Relaxed structures: Fm-3m CaF2(111) on I-42d AgAlS2(101)

8 cells of CaF2(111) on 3 of AgAlS2(101), with [1-21] along [11-1]; the film is strained by +2.6% and −3.9% in the plane and +0.9% along its normal. The learned potential PET-MAD placed the film on the substrate, for up to three pairs of terminations. DFT then relaxed up to 6 Å on each side of the interface, with the rest of the substrate held and the rest of the film rigid, and the same atoms of each slab alone.

The interface (24 Ag, 24 Al, 48 Ca, 96 F and 48 S atoms), relaxed in r2SCAN+rVV10:
240
Lattice="-2.8537 5.8781 0 -14.2687 -5.8781 0 0 0 51.2" pbc="T T F"
S -12.265 -3.302 6.624
S -9.411 2.576 6.624
S -3.704 2.576 6.624
Ag -14.07 -4.724 7.101
Ag -11.216 1.154 7.101
Ag -5.509 1.154 7.101
Ag -13.97 -1.991 7.882
Ag -8.263 -1.991 7.882
Ag -5.409 3.887 7.882
S -12.967 0.287 8.43
S -7.259 0.287 8.43
S -1.552 0.287 8.43
Al -11.491 -3.77 8.642
Al -8.637 2.108 8.642
Al -2.93 2.108 8.642
S -15.969 -1.994 9.368
S -10.261 -1.994 9.368
S -7.407 3.885 9.368
Al -11.41 -0.16 10.02
Al -5.703 -0.16 10.02
Al -2.849 5.718 10.02
S -12.834 -4.343 10.406
S -9.981 1.535 10.406
S -4.273 1.535 10.406
Ag -14.29 -2.425 11.243
Ag -8.582 -2.425 11.243
Ag -5.729 3.453 11.243
S -12.59 -0.619 11.878
S -6.883 -0.619 11.878
S -4.029 5.259 11.878
Ag -11.415 -4.681 12.502
Ag -8.561 1.197 12.502
Ag -2.854 1.197 12.502
S -15.696 -2.743 13.345
S -9.988 -2.743 13.345
S -7.134 3.135 13.345
Al -11.415 -1.049 13.749
Al -5.707 -1.049 13.749
Al -2.854 4.829 13.749
S -13.094 -5.112 14.373
S -10.24 0.767 14.373
S -4.532 0.767 14.373
Al -14.269 -3.296 14.997
Al -8.561 -3.296 14.997
Al -5.707 2.582 14.997
S -12.842 -1.602 15.4
S -7.134 -1.602 15.4
S -4.281 4.276 15.4
Ag -14.269 0.336 16.244
Ag -8.561 0.336 16.244
Ag -2.854 0.336 16.244
S -9.736 -3.726 16.868
S -6.883 2.152 16.868
S -1.175 2.152 16.868
Ag -11.415 -1.91 17.491
Ag -5.707 -1.91 17.491
Ag -2.854 3.968 17.491
S -15.696 0.028 18.335
S -9.988 0.028 18.335
S -4.281 0.028 18.335
Al -14.269 -4.156 18.739
Al -11.415 1.722 18.739
Al -5.707 1.722 18.739
S -13.094 -2.341 19.363
S -7.386 -2.341 19.363
S -4.532 3.538 19.363
Al -14.269 -0.525 19.986
Al -8.561 -0.525 19.986
Al -2.854 -0.525 19.986
S -12.823 1.146 20.398
S -7.108 1.146 20.402
S -1.382 1.138 20.429
Ag -8.428 3.171 21.135
Ag -11.334 -2.738 21.158
Ag -2.746 3.15 21.172
S -4.056 -0.839 21.841
S -15.41 -0.881 21.911
S -9.727 -0.915 21.878
Ag -11.605 0.724 22.597
Ag -5.79 0.912 22.597
Ag -14.424 -5.089 22.707
S -10.033 2.682 23.054
S -12.811 -3.105 23.215
S -4.315 2.91 23.21
Al -8.454 -1.434 23.664
Al -5.786 4.567 23.735
Al -14.202 -1.387 23.759
S -7.323 0.302 24.512
S -13.03 0.327 24.636
S -1.801 0.432 24.617
Al -8.552 2.175 24.638
Al -11.271 -3.595 24.753
Al -2.866 2.413 24.828
S -7.371 3.961 25.17
S -9.722 -2.103 25.404
S -15.648 -1.895 25.402
F -9.415 1.937 26.137
F -12.161 -3.596 26.247
F -3.767 2.506 26.319
F -14.169 -5.06 27.214
F -6.601 1.529 27.359
F -3.327 -0.574 27.505
F -13.408 -1.228 27.843
Ca -8.14 0.048 27.844
Ca -14.885 0.426 27.782
Ca -11.029 2.064 27.763
Ca -11.301 -2.036 27.9
F -10.46 -0.003 27.899
Ca -4.038 5.086 27.858
Ca -14.797 -3.065 27.961
Ca -4.487 1.189 27.997
Ca -7.333 3.51 27.967
F -10.287 -4.125 28.119
F -8.9 -1.908 28.612
F -16.169 -1.343 28.623
F -5.898 -0.671 28.579
F -2.165 1.372 28.664
F -8.92 2.052 28.707
F -5.118 3.246 28.725
F -12.779 -3.544 28.83
F -11.391 -1.624 30.163
F -7.92 -0.072 30.196
F -14.565 0.421 30.185
F -11.117 1.943 30.193
F -3.968 5.078 30.195
F -14.932 -3.082 30.313
F -4.366 1.223 30.259
F -7.428 3.531 30.288
Ca -9.164 -1.894 30.976
Ca -15.954 -1.162 31.013
Ca -5.667 -0.436 31.024
Ca -12.39 0.289 31.05
Ca -2.053 1.093 31.012
Ca -8.85 1.809 31.035
Ca -12.706 -3.389 31.062
Ca -5.236 3.284 31.056
F -14.036 -5.09 31.827
F -10.492 -3.61 31.81
F -6.974 -2.131 31.794
F -3.351 -0.642 31.844
F -10.142 0.05 31.833
F -6.583 1.539 31.835
F -3.032 3.028 31.8
F -13.658 -1.418 31.861
F -12.681 -3.354 33.376
F -9.114 -1.885 33.376
F -15.892 -1.15 33.376
F -5.547 -0.415 33.376
F -12.325 0.32 33.376
F -1.98 1.054 33.376
F -8.757 1.789 33.376
F -5.19 3.259 33.376
Ca -14.01 -5.071 34.179
Ca -10.443 -3.601 34.179
Ca -6.876 -2.132 34.179
Ca -13.654 -1.397 34.179
Ca -3.309 -0.662 34.179
Ca -10.086 0.072 34.179
Ca -6.519 1.542 34.179
Ca -2.952 3.011 34.179
F -14.983 -3.115 34.981
F -11.416 -1.645 34.981
F -7.849 -0.176 34.981
F -14.626 0.559 34.981
F -4.281 1.294 34.981
F -11.059 2.028 34.981
F -7.492 3.498 34.981
F -3.925 4.967 34.981
F -13.989 -5.069 36.539
F -10.422 -3.599 36.539
F -6.855 -2.13 36.539
F -13.633 -1.395 36.539
F -3.288 -0.66 36.539
F -10.065 0.075 36.539
F -6.498 1.544 36.539
F -2.931 3.014 36.539
Ca -14.961 -3.112 37.342
Ca -11.394 -1.642 37.342
Ca -7.827 -0.172 37.342
Ca -14.605 0.562 37.342
Ca -4.26 1.297 37.342
Ca -11.038 2.032 37.342
Ca -7.47 3.501 37.342
Ca -3.903 4.971 37.342
F -12.724 -3.36 38.144
F -9.157 -1.89 38.144
F -15.934 -1.156 38.144
F -5.589 -0.421 38.144
F -12.367 0.314 38.144
F -2.022 1.049 38.144
F -8.8 1.784 38.144
F -5.233 3.253 38.144
F -14.916 -3.108 39.705
F -11.348 -1.639 39.705
F -7.781 -0.169 39.705
F -14.559 0.565 39.705
F -4.214 1.3 39.705
F -10.992 2.035 39.705
F -7.425 3.504 39.705
F -3.857 4.974 39.705
Ca -12.674 -3.354 40.511
Ca -9.107 -1.885 40.511
Ca -15.884 -1.15 40.511
Ca -5.539 -0.415 40.511
Ca -12.317 0.319 40.511
Ca -1.972 1.054 40.511
Ca -8.75 1.789 40.511
Ca -5.183 3.258 40.511
F -13.992 -5.073 41.31
F -10.425 -3.603 41.31
F -6.858 -2.134 41.31
F -13.635 -1.399 41.31
F -3.291 -0.664 41.31
F -10.068 0.071 41.31
F -6.501 1.54 41.31
F -2.934 3.01 41.31
F -12.605 -3.349 42.849
F -9.038 -1.879 42.849
F -15.816 -1.145 42.849
F -5.471 -0.41 42.849
F -12.248 0.325 42.849
F -1.904 1.06 42.849
F -8.681 1.794 42.849
F -5.114 3.264 42.849
Ca -13.933 -5.067 43.653
Ca -10.366 -3.597 43.653
Ca -6.798 -2.128 43.653
Ca -13.576 -1.393 43.653
Ca -3.231 -0.658 43.653
Ca -10.009 0.076 43.653
Ca -6.442 1.546 43.653
Ca -2.875 3.016 43.653
F -14.871 -3.11 44.483
F -11.304 -1.64 44.483
F -7.736 -0.171 44.483
F -14.514 0.564 44.483
F -4.169 1.299 44.483
F -10.947 2.033 44.483
F -7.38 3.503 44.483
F -3.813 4.972 44.483

The strained slab of Fm-3m CaF2(111) alone (48 Ca and 96 F atoms), relaxed in r2SCAN+rVV10:
144
Lattice="-2.8537 5.8781 0 -14.2687 -5.8781 0 0 0 30.72" pbc="T T F"
F -14.074 -4.983 6.664
F -10.509 -3.514 6.664
F -6.94 -2.044 6.665
F -13.718 -1.309 6.665
F -3.375 -0.574 6.665
F -10.152 0.16 6.664
F -6.584 1.63 6.664
F -3.017 3.099 6.664
Ca -15.013 -3.027 7.479
Ca -11.446 -1.557 7.478
Ca -7.879 -0.087 7.479
Ca -14.657 0.647 7.478
Ca -4.312 1.382 7.478
Ca -11.089 2.117 7.479
Ca -7.523 3.587 7.478
Ca -3.954 5.056 7.479
F -12.775 -3.273 8.281
F -9.207 -1.804 8.281
F -15.985 -1.069 8.281
F -5.641 -0.334 8.281
F -12.418 0.4 8.281
F -2.073 1.135 8.28
F -8.851 1.87 8.281
F -5.284 3.34 8.281
F -14.96 -3.022 9.818
F -11.392 -1.552 9.818
F -7.825 -0.083 9.818
F -14.603 0.652 9.818
F -4.258 1.387 9.818
F -11.035 2.122 9.818
F -7.469 3.591 9.818
F -3.901 5.061 9.818
Ca -12.713 -3.269 10.62
Ca -9.146 -1.799 10.62
Ca -15.924 -1.065 10.62
Ca -5.579 -0.33 10.62
Ca -12.357 0.405 10.62
Ca -2.012 1.14 10.62
Ca -8.79 1.875 10.62
Ca -5.223 3.344 10.62
F -14.035 -4.985 11.419
F -10.468 -3.516 11.419
F -6.901 -2.046 11.419
F -13.679 -1.312 11.419
F -3.334 -0.577 11.419
F -10.112 0.158 11.419
F -6.544 1.627 11.419
F -2.977 3.097 11.419
F -12.655 -3.264 12.974
F -9.088 -1.795 12.974
F -15.866 -1.06 12.974
F -5.521 -0.325 12.974
F -12.298 0.409 12.974
F -1.954 1.144 12.974
F -8.731 1.879 12.974
F -5.164 3.348 12.974
Ca -13.984 -4.981 13.777
Ca -10.417 -3.512 13.777
Ca -6.85 -2.042 13.777
Ca -13.627 -1.307 13.777
Ca -3.283 -0.573 13.777
Ca -10.06 0.162 13.777
Ca -6.493 1.632 13.777
Ca -2.926 3.101 13.777
F -14.957 -3.025 14.579
F -11.39 -1.556 14.579
F -7.822 -0.086 14.579
F -14.6 0.649 14.579
F -4.255 1.383 14.579
F -11.033 2.118 14.579
F -7.466 3.588 14.579
F -3.899 5.057 14.579
F -13.963 -4.979 16.137
F -10.396 -3.509 16.137
F -6.829 -2.04 16.137
F -13.606 -1.305 16.137
F -3.261 -0.57 16.137
F -10.039 0.164 16.137
F -6.472 1.634 16.137
F -2.905 3.103 16.137
Ca -14.935 -3.022 16.94
Ca -11.368 -1.552 16.94
Ca -7.801 -0.083 16.94
Ca -14.579 0.652 16.94
Ca -4.234 1.387 16.94
Ca -11.011 2.122 16.94
Ca -7.444 3.591 16.94
Ca -3.877 5.061 16.94
F -12.698 -3.27 17.742
F -9.13 -1.8 17.742
F -15.908 -1.066 17.742
F -5.563 -0.331 17.742
F -12.341 0.404 17.742
F -1.996 1.139 17.742
F -8.774 1.873 17.742
F -5.207 3.343 17.742
F -14.889 -3.019 19.303
F -11.322 -1.549 19.303
F -7.755 -0.08 19.303
F -14.533 0.655 19.303
F -4.188 1.39 19.303
F -10.966 2.125 19.303
F -7.398 3.594 19.303
F -3.831 5.064 19.303
Ca -12.648 -3.264 20.11
Ca -9.08 -1.795 20.11
Ca -15.858 -1.06 20.11
Ca -5.513 -0.326 20.11
Ca -12.291 0.409 20.11
Ca -1.946 1.144 20.11
Ca -8.724 1.879 20.11
Ca -5.157 3.348 20.11
F -13.966 -4.983 20.909
F -10.399 -3.513 20.909
F -6.832 -2.044 20.909
F -13.609 -1.309 20.909
F -3.264 -0.574 20.909
F -10.042 0.16 20.909
F -6.475 1.63 20.909
F -2.908 3.099 20.909
F -12.579 -3.259 22.447
F -9.012 -1.79 22.447
F -15.789 -1.055 22.447
F -5.445 -0.32 22.447
F -12.222 0.415 22.447
F -1.877 1.149 22.447
F -8.655 1.884 22.447
F -5.088 3.354 22.447
Ca -13.907 -4.977 23.252
Ca -10.34 -3.507 23.252
Ca -6.772 -2.038 23.252
Ca -13.55 -1.303 23.252
Ca -3.205 -0.568 23.252
Ca -9.983 0.166 23.252
Ca -6.416 1.636 23.252
Ca -2.849 3.105 23.252
F -14.845 -3.02 24.081
F -11.277 -1.551 24.081
F -7.71 -0.081 24.081
F -14.488 0.654 24.081
F -4.143 1.389 24.081
F -10.921 2.123 24.081
F -7.354 3.593 24.081
F -3.786 5.062 24.081

The interface (24 Ag, 24 Al, 48 Ca, 96 F and 48 S atoms), relaxed in r2SCAN+rVV10:
240
Lattice="-2.8537 5.8781 0 -14.2687 -5.8781 0 0 0 51.84" pbc="T T F"
S -12.908 0.353 6.769
S -7.201 0.353 6.769
S -1.493 0.353 6.769
S -15.891 -1.905 7.57
S -10.184 -1.905 7.57
S -7.33 3.973 7.57
Al -11.052 -3.907 7.784
Al -8.199 1.971 7.784
Al -2.491 1.971 7.784
Al -11.438 -0.205 8.32
Al -5.731 -0.205 8.32
Al -2.877 5.673 8.32
S -12.953 -4.277 8.841
S -10.099 1.601 8.841
S -4.392 1.601 8.841
Ag -14.404 -2.293 9.58
Ag -8.697 -2.293 9.58
Ag -5.843 3.585 9.58
S -12.578 -0.624 10.248
S -6.87 -0.624 10.248
S -4.016 5.254 10.248
Ag -11.41 -4.684 10.829
Ag -8.556 1.194 10.829
Ag -2.849 1.194 10.829
S -15.696 -2.743 11.718
S -9.988 -2.743 11.718
S -7.134 3.135 11.718
Al -11.415 -1.049 12.122
Al -5.707 -1.049 12.122
Al -2.854 4.829 12.122
S -13.094 -5.112 12.745
S -10.24 0.767 12.745
S -4.532 0.767 12.745
Al -14.269 -3.296 13.369
Al -8.561 -3.296 13.369
Al -5.707 2.582 13.369
S -12.842 -1.602 13.773
S -7.134 -1.602 13.773
S -4.281 4.276 13.773
Ag -14.269 0.336 14.617
Ag -8.561 0.336 14.617
Ag -2.854 0.336 14.617
S -9.736 -3.726 15.24
S -6.883 2.152 15.24
S -1.175 2.152 15.24
Ag -11.415 -1.91 15.864
Ag -5.707 -1.91 15.864
Ag -2.854 3.968 15.864
S -15.696 0.028 16.708
S -9.988 0.028 16.708
S -4.281 0.028 16.708
Al -14.269 -4.156 17.111
Al -11.415 1.722 17.111
Al -5.707 1.722 17.111
S -13.094 -2.341 17.735
S -7.386 -2.341 17.735
S -4.532 3.538 17.735
Al -14.269 -0.525 18.359
Al -8.561 -0.525 18.359
Al -2.854 -0.525 18.359
S -12.842 1.169 18.762
S -7.134 1.169 18.762
S -1.427 1.169 18.762
Ag -11.415 -2.771 19.606
Ag -8.561 3.107 19.606
Ag -2.854 3.107 19.606
S -15.444 -0.955 20.23
S -9.736 -0.955 20.23
S -4.029 -0.955 20.23
Ag -11.394 0.872 20.84
Ag -14.333 -5.076 20.899
Ag -5.697 0.877 20.861
S -12.858 -3.131 21.673
S -9.98 2.804 21.701
S -4.275 2.813 21.738
Al -14.267 -1.436 22.094
Al -8.549 -1.389 22.098
Al -5.744 4.476 22.123
S -13.108 0.411 22.655
S -7.409 0.461 22.715
S -1.738 0.424 22.782
Al -11.464 -3.677 23.375
Al -8.647 2.231 23.45
Al -2.911 2.252 23.478
S -10.075 -1.901 23.685
S -4.445 -1.813 23.73
S -15.724 -1.906 23.758
Ag -14.008 -5.547 24.224
Ag -11.185 0.309 24.183
Ag -5.526 0.49 24.317
Ag -8.607 -2.961 25.227
Ag -5.58 3.273 25.179
S -12.209 -4.249 25.353
Ag -14.213 -2.926 25.355
S -9.468 1.631 25.399
S -3.753 1.771 25.47
F -1.422 2.597 27.317
F -12.284 1.932 27.52
F -5.25 4.792 27.504
F -12.729 -1.745 27.586
F -5.934 -2.43 27.741
F -9.155 -0.399 27.694
F -5.733 1.138 27.653
F -15.959 0.333 27.8
Ca -11.771 -3.753 28.36
Ca -4.656 -0.753 28.437
Ca -11.392 -0.078 28.418
Ca -1.012 0.633 28.398
Ca -7.921 1.407 28.414
Ca -4.408 2.849 28.41
Ca -8.18 -2.266 28.508
Ca -14.909 -1.542 28.49
F -3.254 0.995 29.113
F -10.468 -2.073 29.233
F -13.591 0.22 29.218
F -10.108 1.634 29.243
F -6.536 3.151 29.227
F -2.962 4.412 29.169
F -13.955 -3.498 29.289
F -6.901 -0.521 29.292
F -4.658 -0.768 30.746
F -1.111 0.612 30.719
F -11.808 -3.771 30.788
F -8.258 -2.285 30.804
F -15.028 -1.535 30.783
F -11.45 -0.089 30.771
F -7.917 1.421 30.777
F -4.361 2.833 30.765
Ca -14.046 -3.523 31.574
Ca -10.509 -2.047 31.572
Ca -6.943 -0.545 31.584
Ca -13.698 0.175 31.572
Ca -3.353 0.91 31.56
Ca -10.144 1.635 31.586
Ca -6.588 3.116 31.572
Ca -3.01 4.553 31.554
F -2.036 2.604 32.348
F -12.747 -1.792 32.367
F -9.179 -0.318 32.371
F -15.97 0.398 32.367
F -5.612 1.155 32.371
F -12.381 1.878 32.376
F -8.817 3.378 32.363
F -5.25 4.827 32.358
F -14.127 -3.512 33.919
F -10.559 -2.042 33.919
F -6.992 -0.573 33.919
F -13.77 0.162 33.919
F -3.425 0.897 33.919
F -10.203 1.632 33.919
F -6.636 3.101 33.919
F -3.068 4.571 33.919
Ca -12.797 -1.795 34.722
Ca -9.23 -0.325 34.722
Ca -16.008 0.409 34.722
Ca -5.663 1.144 34.722
Ca -12.441 1.879 34.722
Ca -2.096 2.614 34.722
Ca -8.874 3.348 34.722
Ca -5.306 4.818 34.722
F -11.825 -3.751 35.524
F -8.258 -2.281 35.524
F -15.035 -1.547 35.524
F -4.69 -0.812 35.524
F -11.468 -0.077 35.524
F -1.123 0.658 35.524
F -7.901 1.392 35.524
F -4.334 2.862 35.524
F -12.819 -1.797 37.082
F -9.252 -0.328 37.082
F -16.029 0.407 37.082
F -5.684 1.142 37.082
F -12.462 1.877 37.082
F -2.117 2.611 37.082
F -8.895 3.346 37.082
F -5.327 4.816 37.082
Ca -11.846 -3.754 37.885
Ca -8.279 -2.285 37.885
Ca -15.057 -1.55 37.885
Ca -4.712 -0.815 37.885
Ca -11.49 -0.081 37.885
Ca -1.145 0.654 37.885
Ca -7.922 1.389 37.885
Ca -4.355 2.858 37.885
F -14.084 -3.506 38.687
F -10.517 -2.037 38.687
F -6.95 -0.567 38.687
F -13.727 0.168 38.687
F -3.382 0.903 38.687
F -10.16 1.637 38.687
F -6.593 3.107 38.687
F -3.026 4.576 38.687
F -11.892 -3.757 40.248
F -8.325 -2.288 40.248
F -15.103 -1.553 40.248
F -4.758 -0.818 40.248
F -11.535 -0.084 40.248
F -1.191 0.651 40.248
F -7.968 1.386 40.248
F -4.401 2.855 40.248
Ca -14.134 -3.511 41.054
Ca -10.567 -2.042 41.054
Ca -7 -0.572 41.054
Ca -13.777 0.162 41.054
Ca -3.433 0.897 41.054
Ca -10.21 1.632 41.054
Ca -6.643 3.101 41.054
Ca -3.076 4.571 41.054
F -12.816 -1.793 41.853
F -9.248 -0.324 41.853
F -16.026 0.411 41.853
F -5.681 1.146 41.853
F -12.459 1.881 41.853
F -2.114 2.616 41.853
F -8.892 3.35 41.853
F -5.325 4.82 41.853
F -14.203 -3.517 43.392
F -10.636 -2.047 43.392
F -7.068 -0.578 43.392
F -13.846 0.157 43.392
F -3.501 0.892 43.392
F -10.279 1.626 43.392
F -6.712 3.096 43.392
F -3.144 4.565 43.392
Ca -12.875 -1.799 44.196
Ca -9.308 -0.33 44.196
Ca -16.085 0.405 44.196
Ca -5.74 1.14 44.196
Ca -12.518 1.875 44.196
Ca -2.173 2.61 44.196
Ca -8.951 3.344 44.196
Ca -5.384 4.814 44.196
F -11.937 -3.756 45.026
F -8.37 -2.286 45.026
F -15.148 -1.552 45.026
F -4.803 -0.817 45.026
F -11.58 -0.082 45.026
F -1.235 0.653 45.026
F -8.013 1.387 45.026
F -4.446 2.857 45.026
